Relaxed point defects in CsScMgTe3 (Cmcm)

Each is one defect in a periodic cell, named by the atoms that it adds and removes. Nearby atoms may have rearranged, and its site needn't be the most stable one. Unless it was free, the lattice is the bulk crystal's, which may come from another functional.

One Te vacancy (Cs8Mg8Sc8Te23, charge +2), loosely relaxed in r2SCAN+rVV10:
47
Lattice="6.5514 8.3929 0 4.3676 0 11.4388 10.9191 -8.3929 0" pbc="T T T"
Sc 13.16 0.007 0.017
Sc 6.528 8.347 -0.001
Sc 4.203 -0.161 0.071
Sc 8.879 -0.091 0.101
Te 6.531 1.831 0.307
Te 2.18 1.911 0.431
Te 8.759 -6.417 0.46
Te 10.93 1.947 0.525
Cs 11.008 -4.13 2.694
Cs 15.251 -4.131 2.694
Mg 6.474 0.568 2.74
Cs 6.527 -4.177 2.826
Mg 2.162 0.648 2.85
Mg 15.378 0.681 2.84
Cs 8.714 4.176 2.822
Te 4.305 -1.101 2.853
Te 17.487 -1.057 2.865
Te 8.726 -1.049 2.94
Mg 10.952 0.594 2.891
Te 13.179 -0.988 2.966
Te 6.372 2.069 5.078
Te 13.11 -6.39 5.22
Te 15.477 2.151 5.184
Te 10.914 1.699 5.372
Sc 8.375 0.227 5.645
Sc 4.274 -0.018 5.721
Sc 17.545 -0.003 5.72
Sc 13.467 0.278 5.68
Te 6.549 -1.983 6.139
Te 15.259 -1.935 6.185
Te 8.71 6.383 6.187
Te 4.362 0.987 8.55
Te 8.556 0.989 8.471
Te 13.272 1.079 8.522
Cs 10.867 4.118 8.487
Cs 13.164 -4.255 8.638
Cs 8.789 -4.192 8.646
Mg 6.46 -0.772 8.584
Mg 15.366 -0.686 8.611
Mg 19.641 -0.66 8.577
Te 17.492 1.04 8.589
Cs 6.528 4.145 8.562
Mg 10.925 0.057 9.222
Te 10.951 -2.01 10.914
Te 19.648 -1.998 10.945
Te 13.027 6.288 10.948
Te 15.357 -2.007 10.99

One Mg vacancy (Cs8Mg7Sc8Te24, charge -2), relaxed in r2SCAN+rVV10:
47
Lattice="6.5514 8.3929 0 4.3676 0 11.4388 10.9191 -8.3929 0" pbc="T T T"
Sc 6.539 8.373 0.006
Sc 12.997 0.038 0.142
Sc 8.852 0.063 0.105
Te 8.755 -6.435 0.507
Te 2.172 1.985 0.489
Te 6.528 1.983 0.515
Te 10.94 1.978 0.481
Te 8.847 -0.95 2.848
Mg 6.583 0.543 2.85
Cs 10.902 -4.098 2.868
Cs 15.238 -4.077 2.862
Te 4.351 -1.069 2.857
Te 17.508 -1.065 2.858
Te 12.993 -0.946 2.868
Mg 15.263 0.545 2.866
Mg 2.195 0.638 2.855
Cs 8.807 4.095 2.855
Cs 13.1 4.195 2.859
Te 13.122 -6.418 5.227
Te 6.54 1.964 5.207
Te 10.926 1.98 5.236
Te 15.314 1.979 5.206
Sc 8.857 0.041 5.572
Sc 12.993 0.057 5.619
Sc 4.396 -0.022 5.707
Sc 17.449 0.007 5.739
Te 6.566 -1.971 6.188
Te 10.907 -2.008 6.233
Te 15.275 -1.96 6.203
Te 8.731 6.417 6.209
Cs 10.935 4.117 8.518
Cs 13.097 -4.232 8.589
Mg 6.57 -0.638 8.557
Mg 10.931 -0.616 8.582
Mg 15.277 -0.61 8.581
Mg 19.644 -0.634 8.594
Te 4.371 1.03 8.576
Te 8.733 1.037 8.598
Te 13.103 1.033 8.581
Te 17.48 1.038 8.559
Cs 15.282 4.121 8.635
Cs 6.561 4.154 8.553
Te 15.3 -2.005 10.928
Te 13.098 6.412 10.939
Te 10.933 -1.953 10.965
Te 19.654 -1.981 10.956
Sc 8.759 0.003 11.418

One Mg vacancy (Cs8Mg7Sc8Te24, charge -1, atomic moments summing to 0.5 μB), relaxed in r2SCAN+rVV10:
47
Lattice="6.5514 8.3929 0 4.3676 0 11.4388 10.9191 -8.3929 0" pbc="T T T"
Sc 6.55 8.372 0.001
Sc 8.773 0.011 0.052
Sc 13.064 -0.024 0.07
Te 8.76 -6.437 0.479
Te 10.926 1.86 0.549
Te 2.169 1.973 0.49
Te 6.512 1.976 0.496
Cs 6.578 -4.191 2.869
Cs 10.904 -4.052 2.856
Cs 15.2 -4.066 2.862
Te 4.362 -1.079 2.859
Te 17.498 -1.073 2.855
Te 8.924 -0.773 2.85
Te 12.945 -0.81 2.856
Mg 2.194 0.621 2.855
Mg 6.553 0.585 2.861
Mg 15.295 0.583 2.857
Cs 8.786 4.098 2.876
Te 13.116 -6.423 5.223
Te 10.944 1.932 5.229
Te 6.524 1.973 5.23
Te 15.332 1.981 5.221
Sc 8.816 0.042 5.644
Sc 13.046 0.038 5.648
Sc 4.381 -0.018 5.712
Sc 17.464 0.001 5.725
Te 6.584 -1.976 6.169
Te 10.919 -2 6.233
Te 15.269 -1.961 6.182
Te 8.731 6.41 6.208
Cs 10.928 4.135 8.536
Cs 13.108 -4.253 8.573
Mg 6.573 -0.645 8.553
Mg 10.941 -0.617 8.588
Mg 15.267 -0.628 8.573
Mg 19.641 -0.643 8.594
Te 4.37 1.012 8.577
Te 8.738 1.034 8.595
Te 17.466 1.028 8.582
Te 13.111 1.06 8.597
Cs 6.547 4.142 8.555
Cs 15.299 4.14 8.603
Te 15.284 -2.024 10.92
Te 13.106 6.403 10.938
Te 10.928 -1.976 10.972
Te 19.657 -1.997 10.962
Sc 8.739 0 11.43

One Sc vacancy (Cs8Mg8Sc7Te24, charge -3), loosely relaxed in r2SCAN+rVV10:
47
Lattice="6.5514 8.3929 0 4.3676 0 11.4388 10.9191 -8.3929 0" pbc="T T T"
Sc 4.338 -0.009 -0.001
Te 2.421 2.067 0.418
Te 8.449 -6.271 0.5
Te 6.612 1.957 0.494
Te 10.857 1.963 0.492
Cs 10.926 -4.237 2.635
Mg 2.079 0.569 2.629
Mg 15.38 0.537 2.65
Mg 6.563 0.596 2.842
Cs 8.766 4.27 2.818
Cs 15.304 -4.157 2.862
Te 8.747 -1.08 2.882
Te 13.09 -1.064 2.887
Te 4.362 -1.027 2.878
Mg 10.919 0.613 2.854
Te 17.482 -1.155 3.003
Cs 13.034 4.269 2.951
Te 13.046 -6.435 5.074
Te 15.309 1.909 5.123
Te 6.612 2.012 5.163
Te 10.919 1.974 5.228
Sc 17.512 -0.079 5.683
Sc 13.135 0.004 5.671
Sc 4.327 0.079 5.741
Sc 8.704 -0.003 5.752
Te 10.919 -1.972 6.196
Te 15.227 -2.011 6.261
Te 6.534 -1.909 6.301
Te 8.792 6.435 6.351
Te 4.358 1.151 8.424
Cs 8.807 -4.269 8.473
Te 17.476 1.026 8.548
Te 8.752 1.063 8.537
Te 13.094 1.081 8.543
Cs 13.074 -4.269 8.606
Mg 10.923 -0.613 8.571
Mg 15.276 -0.597 8.583
Cs 6.535 4.155 8.56
Mg 19.76 -0.571 8.796
Mg 6.461 -0.539 8.775
Cs 10.915 4.236 8.789
Te 10.984 -1.961 10.934
Te 15.226 -1.957 10.932
Te 13.39 6.268 10.925
Te 19.42 -2.065 11.012
Sc 13.104 0 11.432
Sc 17.5 0.01 11.424

One Sc vacancy (Cs8Mg8Sc7Te24, charge -2, atomic moments summing to 0.6 μB), relaxed in r2SCAN+rVV10:
47
Lattice="6.5514 8.3929 0 4.3676 0 11.4388 10.9191 -8.3929 0" pbc="T T T"
Te 2.43 2.061 0.396
Te 8.471 -6.315 0.477
Te 6.605 1.977 0.496
Te 10.84 1.994 0.493
Mg 2.101 0.567 2.644
Cs 10.917 -4.233 2.674
Mg 15.361 0.546 2.685
Cs 15.304 -4.146 2.908
Te 8.748 -1.067 2.864
Te 4.383 -1.022 2.865
Te 13.07 -1.047 2.879
Mg 6.572 0.618 2.857
Mg 10.906 0.643 2.868
Cs 8.768 4.282 2.881
Cs 6.502 -4.122 2.961
Te 17.477 -1.135 2.979
Te 13.05 -6.439 5.078
Te 15.303 1.912 5.142
Te 6.611 2.016 5.183
Te 10.924 1.978 5.251
Sc 17.504 -0.078 5.677
Sc 8.71 -0.002 5.747
Sc 13.129 0.002 5.678
Sc 4.336 0.078 5.747
Te 10.915 -1.979 6.175
Te 15.23 -2.014 6.243
Te 6.537 -1.915 6.284
Te 8.788 6.439 6.345
Te 4.364 1.133 8.447
Cs 8.787 -4.271 8.463
Cs 13.071 -4.282 8.545
Te 8.77 1.048 8.545
Cs 6.536 4.145 8.515
Mg 10.934 -0.642 8.556
Mg 15.269 -0.617 8.569
Te 17.457 1.022 8.559
Te 13.094 1.067 8.561
Mg 6.481 -0.548 8.74
Mg 19.738 -0.568 8.78
Cs 10.924 4.232 8.751
Te 11.001 -1.996 10.928
Te 15.235 -1.975 10.931
Te 13.371 6.313 10.949
Te 19.406 -2.062 11.03
Sc 8.765 -0.025 11.43
Sc 13.103 0.001 11.432
Sc 17.443 0.027 11.434

One interstitial Te atom (Cs8Mg8Sc8Te25, charge -2), relaxed in r2SCAN+rVV10:
49
Lattice="6.5514 8.3929 0 4.3676 0 11.4388 10.9191 -8.3929 0" pbc="T T T"
Sc 17.243 -0.035 0.019
Sc 8.881 0.279 0.031
Sc 4.7 0.067 0.084
Te 8.631 -6.307 0.537
Te 2.184 1.802 0.461
Te 6.657 2.155 0.606
Te 10.985 2.217 0.591
Mg 15.189 0.496 2.733
Cs 10.869 -4.166 2.767
Cs 15.227 -4.142 2.771
Te 12.981 -1.065 2.918
Te 4.4 -0.952 2.935
Mg 2.137 0.598 2.879
Mg 6.626 0.694 2.928
Mg 10.928 0.759 2.901
Cs 8.773 4.349 2.929
Cs 6.569 -4.022 3.028
Te 17.41 -1.053 2.989
Te 8.809 -0.918 3.134
Te 15.219 1.876 5.03
Te 13.036 -6.343 5.218
Te 6.515 2.112 5.278
Te 10.955 2.058 5.287
Sc 17.401 0.032 5.722
Sc 13.013 -0.031 5.775
Sc 4.355 0.121 5.792
Sc 8.71 0.125 5.903
Te 8.674 6.499 6.242
Te 10.871 -1.959 6.337
Te 15.225 -1.978 6.27
Te 6.464 -1.792 6.372
Cs 15.028 3.83 7.813
Cs 10.741 4.134 8.378
Cs 17.38 -4.223 8.623
Mg 15.209 -0.555 8.592
Mg 19.566 -0.532 8.605
Te 4.347 1.045 8.629
Te 12.927 0.979 8.588
Te 17.38 1.147 8.552
Cs 13.061 -4.207 8.691
Te 8.712 1.124 8.659
Mg 10.707 -0.923 8.889
Mg 6.541 -0.808 9.041
Te 8.531 -2.317 10.278
Te 19.264 -1.89 10.942
Te 15.308 -1.842 10.976
Te 11.903 6.003 11.164
Te 11.575 -1.849 11.429
Sc 17.357 0.16 11.434

One interstitial Cs atom (Cs9Mg8Sc8Te24, charge +1), relaxed in r2SCAN+rVV10:
49
Lattice="6.5514 8.3929 0 4.3676 0 11.4388 10.9191 -8.3929 0" pbc="T T T"
Sc 13.086 -0.016 0.049
Te 6.42 1.812 0.367
Te 8.708 -6.38 0.492
Te 10.903 1.924 0.492
Te 2.225 2.069 0.495
Cs 8.423 4.384 1.306
Cs 6.55 -4.168 2.795
Cs 10.883 -4.149 2.83
Te 4.257 -1.068 2.806
Te 8.72 -1.062 2.814
Mg 6.496 0.555 2.808
Mg 15.315 0.579 2.834
Cs 15.312 -4.127 2.87
Te 13.126 -1.093 2.853
Te 17.557 -1.025 2.893
Mg 10.93 0.576 2.851
Mg 2.184 0.728 2.858
Cs 9.143 4.373 4.572
Te 13.076 -6.26 5.194
Te 6.556 1.965 5.158
Te 15.245 1.974 5.192
Te 11.12 1.753 5.291
Sc 8.776 -0.09 5.649
Sc 13.213 -0.173 5.723
Sc 4.278 0.169 5.71
Sc 17.449 0.164 5.778
Te 6.43 -1.921 6.074
Te 10.906 -2.07 6.173
Te 15.421 -2.018 6.226
Te 8.699 6.835 6.655
Mg 6.514 -0.261 8.214
Cs 15.165 4.219 8.409
Mg 10.897 -0.677 8.533
Te 8.823 1.122 8.458
Cs 10.937 4.226 8.532
Cs 13.05 -4.131 8.563
Mg 15.325 -0.656 8.594
Te 13.106 0.961 8.579
Te 17.334 1.209 8.647
Te 4.394 1.382 8.557
Cs 17.598 -4.104 8.733
Mg 19.662 -0.149 8.918
Te 6.476 -1.677 10.473
Te 10.829 -2.042 10.905
Te 15.306 -2.015 10.958
Te 19.753 -1.879 11.014
Sc 8.655 -0.02 11.332
Sc 15.331 -8.216 11.431
Sc 13.078 -0.11 11.386

One interstitial Mg atom (Cs8Mg9Sc8Te24, charge +2), relaxed in r2SCAN+rVV10:
49
Lattice="6.5514 8.3929 0 4.3676 0 11.4388 10.9191 -8.3929 0" pbc="T T T"
Sc 17.404 0.032 0.052
Te 8.782 -6.339 0.5
Te 2.17 1.951 0.499
Te 6.508 2.025 0.535
Te 10.926 2.327 0.525
Mg 10.935 5.176 0.531
Te 4.362 -1.234 2.719
Te 17.462 -1.08 2.846
Te 8.796 -0.912 2.796
Te 13.078 -0.905 2.836
Mg 2.206 0.525 2.841
Cs 10.996 -4.112 2.854
Cs 15.199 -4.121 2.903
Mg 6.484 0.557 2.863
Mg 15.331 0.65 2.858
Mg 10.946 0.827 2.866
Cs 6.829 -4.178 3.171
Cs 8.509 4.165 3.224
Te 13.145 -6.508 5.201
Te 6.447 1.878 5.256
Te 15.373 1.92 5.254
Te 10.93 2.008 5.308
Sc 8.734 0.007 5.66
Sc 13.122 0.007 5.701
Sc 17.498 -0.048 5.727
Sc 4.327 -0.061 5.826
Te 10.925 -1.961 6.119
Te 6.538 -1.981 6.172
Te 15.275 -1.971 6.214
Te 8.72 6.373 6.258
Cs 8.735 -4.283 8.269
Cs 13.166 -4.245 8.516
Mg 6.59 -0.657 8.527
Mg 10.893 -0.636 8.48
Cs 17.41 -4.231 8.643
Mg 15.29 -0.574 8.559
Mg 19.634 -0.647 8.606
Te 4.383 0.978 8.619
Te 8.726 1.049 8.557
Te 13.063 1.055 8.605
Te 17.498 1.075 8.593
Cs 10.885 4.146 8.588
Te 10.974 -1.989 10.879
Te 13.074 6.345 10.889
Te 19.632 -1.95 11.001
Te 15.284 -1.762 11.012
Sc 17.569 0.08 11.419
Sc 8.729 0.159 11.362
Sc 13.105 0.172 11.43

One interstitial Mg atom (Cs8Mg9Sc8Te24, charge +1, atomic moments summing to 0.7 μB), loosely relaxed in r2SCAN+rVV10:
49
Lattice="6.5514 8.3929 0 4.3676 0 11.4388 10.9191 -8.3929 0" pbc="T T T"
Sc 17.43 0.031 0.045
Sc 8.692 0.161 0.004
Te 8.789 -6.328 0.502
Mg 4.385 -3.18 0.499
Te 2.174 1.964 0.509
Te 6.492 2.054 0.548
Te 10.928 2.352 0.525
Cs 11.004 -4.109 2.817
Te 4.366 -1.242 2.758
Te 8.795 -0.92 2.821
Te 13.074 -0.894 2.844
Mg 2.205 0.53 2.829
Mg 6.488 0.566 2.849
Mg 15.338 0.647 2.841
Cs 15.197 -4.124 2.876
Te 17.465 -1.084 2.864
Mg 10.934 0.831 2.852
Cs 6.818 -4.168 3.145
Cs 8.51 4.162 3.183
Te 13.142 -6.504 5.197
Te 15.383 1.925 5.239
Te 6.447 1.876 5.256
Te 10.927 2.021 5.295
Sc 8.739 0.015 5.681
Sc 13.122 0.022 5.704
Sc 17.501 -0.049 5.728
Sc 4.324 -0.07 5.808
Te 10.939 -1.958 6.131
Te 6.537 -1.983 6.181
Te 15.275 -1.965 6.219
Te 8.715 6.364 6.264
Cs 8.746 -4.278 8.269
Cs 13.173 -4.244 8.537
Mg 6.579 -0.661 8.542
Mg 10.905 -0.634 8.499
Te 8.724 1.028 8.549
Mg 15.287 -0.574 8.574
Mg 19.636 -0.648 8.615
Te 4.382 0.982 8.599
Te 13.068 1.065 8.587
Te 17.498 1.078 8.574
Cs 10.861 4.135 8.617
Cs 17.422 -4.232 8.681
Te 11.028 -2.036 10.87
Te 13.023 6.311 10.887
Te 19.618 -1.947 11
Te 15.295 -1.771 11.009
Sc 8.739 0.085 11.39
Sc 17.559 0.104 11.417

One interstitial Sc atom (Cs8Mg8Sc9Te24, charge +3), loosely relaxed in r2SCAN+rVV10:
49
Lattice="6.5514 8.3929 0 4.3676 0 11.4388 10.9191 -8.3929 0" pbc="T T T"
Sc 4.318 -0.177 0.033
Sc 17.363 0.002 0.048
Sc 8.74 -0.218 0.115
Te 8.742 -6.392 0.462
Te 2.208 1.804 0.451
Te 6.514 2.019 0.596
Te 10.92 2.087 0.59
Cs 10.98 -4.141 2.834
Te 4.388 -1.035 2.846
Te 13.104 -0.972 2.806
Mg 15.319 0.678 2.847
Cs 6.582 -4.121 2.884
Te 8.743 -1.033 2.901
Te 17.454 -1.04 2.851
Mg 2.179 0.624 2.912
Cs 15.238 -4.115 2.97
Mg 6.561 0.627 3.015
Mg 10.894 0.642 2.957
Cs 8.732 4.311 3.247
Te 15.293 2.042 5.199
Te 13.114 -6.385 5.264
Te 6.548 1.993 5.34
Te 10.952 1.994 5.289
Sc 13.168 0.051 5.561
Sc 17.446 0.084 5.721
Sc 4.338 0.031 5.77
Sc 8.734 0.029 5.814
Te 6.542 -1.974 6.142
Te 15.254 -1.869 6.249
Te 11.038 -1.842 6.188
Te 8.639 6.519 6.211
Cs 8.993 -4.128 8.186
Cs 10.628 4.216 8.235
Cs 17.4 -4.252 8.604
Cs 13.198 -4.245 8.558
Mg 6.523 -0.791 8.575
Mg 19.623 -0.608 8.602
Mg 10.968 -0.54 8.582
Mg 15.289 -0.513 8.601
Te 4.406 0.946 8.638
Te 17.48 1.11 8.634
Te 8.672 0.946 8.684
Te 13.108 1.268 8.758
Te 10.948 -2.001 10.919
Sc 13.078 3.177 10.87
Te 13.117 6.063 10.92
Te 19.659 -2.04 10.952
Te 15.328 -1.918 10.955
Sc 17.613 -0.052 11.387

One interstitial Sc atom (Cs8Mg8Sc9Te24, charge +2, atomic moments summing to 0.7 μB), loosely relaxed in r2SCAN+rVV10:
49
Lattice="6.5514 8.3929 0 4.3676 0 11.4388 10.9191 -8.3929 0" pbc="T T T"
Sc 4.358 -0.184 0.026
Sc 17.385 -0.035 0.046
Sc 8.742 -0.011 0.077
Te 8.762 -6.417 0.448
Te 2.195 1.794 0.446
Te 6.41 2.053 0.618
Te 11.027 2.117 0.608
Cs 10.98 -4.132 2.805
Te 13.113 -0.968 2.833
Mg 15.321 0.682 2.841
Cs 6.602 -4.109 2.867
Te 4.381 -1.049 2.864
Te 8.747 -1.025 2.901
Te 17.453 -1.044 2.868
Mg 2.182 0.617 2.902
Mg 10.894 0.641 2.935
Cs 15.225 -4.117 2.959
Mg 6.562 0.615 2.989
Cs 8.728 4.31 3.232
Te 15.309 2.051 5.194
Te 13.114 -6.389 5.256
Te 6.54 1.978 5.332
Te 10.943 2 5.271
Sc 13.162 0.076 5.591
Sc 17.444 0.082 5.732
Sc 4.343 0.017 5.765
Sc 8.74 0.009 5.777
Te 6.538 -1.987 6.156
Te 11.043 -1.847 6.194
Te 8.64 6.505 6.216
Te 15.252 -1.863 6.255
Cs 8.992 -4.123 8.22
Cs 10.624 4.21 8.248
Cs 17.395 -4.259 8.628
Cs 13.2 -4.242 8.581
Mg 6.531 -0.801 8.596
Mg 10.973 -0.558 8.604
Mg 19.614 -0.607 8.609
Mg 15.288 -0.53 8.628
Te 4.406 0.936 8.631
Te 17.476 1.113 8.625
Te 8.677 0.939 8.664
Te 13.113 1.253 8.67
Te 10.97 -1.993 10.936
Sc 13.078 3.083 10.873
Te 13.111 6.057 10.928
Te 19.64 -2.031 10.954
Te 15.308 -1.916 10.973
Sc 17.551 -0.042 11.401

Te in place of one Cs atom (Cs7Mg8Sc8Te25, charge +1), loosely relaxed in r2SCAN+rVV10:
48
Lattice="6.5514 8.3929 0 4.3676 0 11.4388 10.9191 -8.3929 0" pbc="T T T"
Sc 0.259 -0.059 0.024
Sc 4.409 0.034 -0.001
Sc 8.654 0.02 0.019
Te 2.263 2.004 0.414
Te 10.916 1.98 0.412
Te 6.557 2.027 0.463
Te 9.047 -6.386 0.704
Cs 6.448 -4.043 2.821
Te 12.882 -1.124 2.836
Te 8.702 -0.984 2.829
Mg 15.262 0.211 2.842
Mg 10.838 0.724 2.83
Cs 8.775 4.228 2.848
Te 10.122 -4.921 2.859
Cs 15.16 -4.112 2.873
Te 17.654 -1.099 2.885
Te 4.31 -0.926 2.865
Mg 6.528 0.693 2.855
Mg 2.139 0.874 2.875
Te 15.586 1.992 5.005
Te 6.544 2.038 5.239
Te 10.922 2.02 5.222
Te 13.18 -6.411 5.353
Sc 12.811 -0.119 5.687
Sc 17.712 -0.067 5.717
Sc 4.427 0.014 5.726
Sc 8.666 0.051 5.686
Te 15.262 -1.756 6.088
Te 6.568 -1.975 6.184
Te 10.801 -2.025 6.166
Te 8.828 6.367 6.28
Te 13.062 1.061 8.45
Cs 13.092 -4.23 8.507
Mg 10.876 -0.626 8.545
Te 8.737 1.079 8.547
Cs 15.305 4.115 8.524
Cs 17.466 -4.185 8.555
Mg 6.609 -0.646 8.567
Mg 15.233 -0.593 8.559
Mg 19.718 -0.607 8.628
Te 4.432 1.036 8.637
Te 17.488 1 8.645
Cs 10.933 4.179 8.664
Te 15.161 -2.054 10.899
Te 10.93 -1.969 10.919
Te 13.221 6.361 10.932
Te 19.657 -1.79 11.09
Sc 17.191 -0.17 11.433

Te in place of one Cs atom (Cs7Mg8Sc8Te25, charge +3), relaxed in r2SCAN+rVV10:
48
Lattice="6.5514 8.3929 0 4.3676 0 11.4388 10.9191 -8.3929 0" pbc="T T T"
Sc 8.758 0.04 0.017
Sc 17.446 -0.035 0.014
Te 10.97 1.975 0.45
Te 6.599 2.023 0.475
Te 8.983 -6.241 0.748
Te 12.754 -6.203 0.747
Te 10.871 -5.156 2.819
Cs 15.242 -4.162 2.846
Te 12.899 -1.175 2.836
Te 17.462 -1.165 2.846
Mg 15.159 0.321 2.842
Mg 2.224 0.41 2.85
Cs 6.622 -4.102 2.865
Te 4.515 -1.005 2.871
Te 8.782 -1.021 2.858
Mg 6.663 0.72 2.874
Mg 10.896 0.711 2.867
Cs 8.824 4.266 2.861
Te 15.602 2.128 4.928
Te 12.817 -6.237 4.991
Te 6.564 2.038 5.264
Te 10.959 2.016 5.261
Sc 12.821 -0.164 5.707
Sc 4.613 -0.076 5.746
Sc 17.493 -0.054 5.706
Sc 8.739 0.072 5.693
Te 15.209 -1.85 6.091
Te 8.829 6.539 6.144
Te 10.771 -2.011 6.222
Te 6.645 -1.973 6.27
Cs 13.061 -4.258 8.439
Cs 17.462 -4.135 8.469
Mg 15.216 -0.644 8.546
Te 13.114 1.087 8.45
Mg 10.908 -0.557 8.558
Mg 19.665 -0.582 8.568
Mg 6.618 -0.526 8.609
Te 17.436 1.008 8.602
Te 4.372 1.086 8.55
Cs 10.962 4.258 8.65
Te 8.755 1.164 8.707
Cs 15.291 4.162 8.664
Te 15.153 -2.083 10.903
Te 11.038 -2.001 10.907
Te 19.592 -1.868 10.989
Te 6.637 -1.787 11.034
Sc 17.184 -0.216 11.415
Sc 9.034 -0.095 11.431

Te in place of one Cs atom (Cs7Mg8Sc8Te25, charge -1), relaxed in r2SCAN+rVV10:
48
Lattice="6.5514 8.3929 0 4.3676 0 11.4388 10.9191 -8.3929 0" pbc="T T T"
Sc 13.006 -0.063 0.044
Sc 8.732 -0.004 0.043
Te 8.901 -6.373 0.109
Te 2.251 1.88 0.357
Te 6.536 1.976 0.507
Te 10.917 1.999 0.515
Te 10.022 -4.907 2.194
Cs 14.989 -4.095 2.845
Te 4.288 -0.978 2.844
Te 17.398 -0.966 2.846
Mg 2.057 0.784 2.838
Te 8.774 -1.032 2.877
Te 13.278 -0.744 2.878
Mg 6.554 0.612 2.871
Mg 10.925 0.67 2.902
Mg 15.482 1.058 2.948
Cs 8.676 4.268 2.881
Cs 6.492 -4.091 2.962
Te 6.538 1.983 5.227
Te 13.09 -6.449 5.286
Te 10.915 2.003 5.281
Te 15.288 1.897 5.568
Sc 4.36 -0.019 5.69
Sc 8.75 -0.003 5.695
Sc 13.115 0.015 5.775
Sc 17.464 -0.018 5.763
Te 6.562 -2.002 6.189
Te 10.933 -1.974 6.166
Te 15.303 -1.999 6.241
Te 8.722 6.373 6.207
Cs 13.117 -4.206 8.423
Te 4.41 0.961 8.518
Mg 6.599 -0.678 8.561
Mg 10.93 -0.678 8.573
Mg 19.679 -0.682 8.575
Mg 15.29 -0.59 8.59
Te 8.758 1.008 8.565
Cs 6.544 4.127 8.597
Cs 10.909 4.142 8.577
Cs 15.335 4.147 8.608
Te 13.073 1.038 8.662
Te 17.528 1.022 8.682
Te 13.148 6.325 10.925
Te 10.961 -2.02 10.962
Te 15.287 -1.974 10.966
Te 19.653 -1.98 10.967
Sc 8.777 -0.043 11.435
Sc 11.026 8.297 11.406

Te in place of one Cs atom (Cs7Mg8Sc8Te25, charge -3), relaxed in r2SCAN+rVV10:
48
Lattice="6.5514 8.3929 0 4.3676 0 11.4388 10.9191 -8.3929 0" pbc="T T T"
Sc 13.104 -0.061 0.037
Sc 8.759 -0.031 0.011
Sc 4.359 -0.127 0.062
Te 8.688 -6.518 0.179
Te 2.269 1.823 0.25
Te 6.503 1.927 0.497
Te 10.898 1.994 0.489
Mg 12.363 -6.74 2.845
Cs 6.756 -4.131 2.839
Te 4.265 -1.027 2.842
Te 8.786 -1.026 2.849
Mg 15.826 1.596 2.85
Te 10.825 -4.474 2.855
Cs 14.861 -4.03 2.866
Te 17.441 -0.776 2.855
Te 13.353 -0.653 2.861
Mg 6.521 0.548 2.852
Mg 10.96 0.637 2.856
Cs 8.61 4.277 2.865
Te 6.524 1.9 5.223
Te 10.901 1.991 5.23
Te 13.211 -6.577 5.429
Te 15.24 1.894 5.523
Sc 4.352 -0.159 5.631
Sc 8.769 -0.054 5.687
Sc 13.108 -0.034 5.67
Sc 17.438 -0.04 5.743
Te 6.585 -2.087 6.188
Te 15.27 -2.057 6.226
Te 10.936 -2.012 6.162
Te 8.68 6.278 6.22
Cs 13.108 -4.289 8.522
Mg 10.93 -0.687 8.545
Te 4.385 0.88 8.533
Te 8.733 0.948 8.544
Mg 6.576 -0.743 8.571
Mg 15.248 -0.674 8.59
Mg 19.634 -0.723 8.579
Te 17.456 0.941 8.587
Te 13.076 1.014 8.628
Cs 6.49 4.071 8.571
Cs 10.89 4.073 8.561
Cs 15.34 4.11 8.607
Te 19.654 -2.099 10.938
Te 10.954 -2.048 10.925
Te 13.085 6.28 10.933
Te 15.274 -2.014 10.972
Sc 10.9 8.331 11.406

Te in place of one Cs atom (Cs7Mg8Sc8Te25, charge -2, atomic moments summing to 0.6 μB), relaxed in r2SCAN+rVV10:
48
Lattice="6.5514 8.3929 0 4.3676 0 11.4388 10.9191 -8.3929 0" pbc="T T T"
Sc 4.357 -0.08 0.046
Sc 8.751 -0.01 0.028
Sc 13.12 -0.025 0.019
Te 8.748 -6.483 0.204
Te 2.237 1.873 0.251
Te 6.514 1.946 0.492
Te 10.919 1.995 0.485
Mg 12.458 -6.999 2.835
Te 10.712 -4.731 2.826
Te 4.206 -0.935 2.838
Cs 6.729 -4.13 2.851
Cs 14.91 -4.079 2.852
Te 8.787 -1.024 2.851
Te 17.437 -0.905 2.853
Te 13.338 -0.696 2.869
Mg 6.52 0.561 2.851
Mg 10.961 0.648 2.86
Mg 15.618 1.237 2.866
Cs 8.667 4.266 2.856
Te 6.531 1.933 5.215
Te 10.92 1.998 5.238
Te 13.155 -6.51 5.418
Te 15.27 1.915 5.523
Sc 4.351 -0.1 5.64
Sc 8.757 -0.02 5.682
Sc 13.113 -0.002 5.717
Sc 17.452 -0.052 5.758
Te 6.575 -2.047 6.168
Te 10.935 -1.987 6.161
Te 15.274 -2.029 6.234
Te 8.697 6.315 6.214
Cs 13.115 -4.256 8.535
Te 4.382 0.924 8.518
Te 8.737 0.972 8.537
Cs 6.505 4.099 8.548
Mg 6.573 -0.712 8.55
Mg 10.929 -0.673 8.557
Mg 15.269 -0.66 8.606
Mg 19.647 -0.702 8.575
Te 13.087 1.02 8.628
Te 17.473 0.971 8.604
Cs 10.902 4.099 8.567
Cs 15.33 4.134 8.607
Te 19.656 -2.065 10.938
Te 10.948 -2.013 10.944
Te 13.102 6.312 10.916
Te 15.298 -1.988 10.994
Sc 10.922 8.32 11.377
